Relaxed crystal structures

NaCa2PrF8 (I4/mmm), relaxed in r2SCAN+rVV10:
{"group": "I4/mmm", "cell": {"a": 5.469, "c": 11.02}, "sites": [["Na", "2a", 0, 0, 0], ["Ca", "4d", 0, 0.5, 0.25], ["Pr", "2b", 0, 0, 0.5], ["F", "16m", 0.2477, 0.2477, 0.372]]}

CdF2 (Fm-3m), relaxed in r2SCAN+rVV10:
{"group": "Fm-3m", "cell": {"a": 5.369}, "sites": [["Cd", "4a", 0, 0, 0], ["F", "8c", 0.25, 0.25, 0.25]]}
